KAg2AuS2 (C2/c)

KAg2AuS2 was derived from RbAg2AuS2 (C2/m; itself a constructed crystal) by rearranging the Ag and Au atoms into a pattern of space group C2/c, then replacing Rb by K.

r2SCAN: meta-GGA DFT (VASP), gave the structure
HSE06: hybrid DFT (VASP), at the r2SCAN geometry
PBEsol: plane-wave DFT (VASP), relaxed for itself

Computing times, on virtual CPUs of a shared Intel Xeon server
Method | k-points | One run
r2SCAN (VASP) | 5×5×3 | 5.7 min on 2 CPUs
PBEsol (VASP) | 5×5×3 | 4 min on 1 CPU
MS-B86bl (VASP) | 5×5×3 | 5.6 min on 2 CPUs
r2SCANh (VASP) | 3×3×1 | 2.9 min on 6 CPUs
HSE06 (VASP) | 3×3×1 | 2.4 min on 6 CPUs
One run is the wall time to compute the 12-atom cell from scratch, at fixed geometry with those k-points, plus any analysis of its bands, orbitals and charges, which differs between methods.

The formation energy's elemental references include the S8 molecule.

Property | r2SCAN | HSE06 | PBEsol
Band gap (eV) | 1.83 | 2.41 | 1.35
Formation energy (eV/atom) | −0.510 | n/a | −0.400
Volume per atom (Å³) | 27.01 | n/a | 26.01
Harmonic-mean electron mass (m_e) | 0.407 | n/a | 0.390
Harmonic-mean hole mass (m_e) | 0.54 | n/a | 0.47

In r2SCAN the gap is nearly direct; the valence edge is mainly S p, Ag d and Au d; the conduction edge is mainly Ag p and Au p. The machine-learned potential MACE-MPA-0 has no result, as it relaxes the crystal to another structure.

The crystal is monoclinic (C2/c). Its primitive cell in extended XYZ format, in Å:
12
Lattice="-0.1351 -5.8032 -0.0306 -5.0248 2.9064 0.0202 0.0555 -0.0597 -10.9688" pbc="T T T"
S -1.625 -2.962 -9.918
S -1.74 -2.981 -4.434
S -3.396 -0.024 -6.546
S -3.336 0.054 -1.061
K -5.132 -2.897 -0.01
K -5.105 -2.927 -5.495
Ag -2.511 -1.493 -8.232
Ag -2.538 -1.463 -2.747
Ag -2.578 -4.395 -8.247
Ag -5.051 -0.01 -2.737
Au -2.606 -4.365 -2.763
Au -5.023 -0.04 -8.222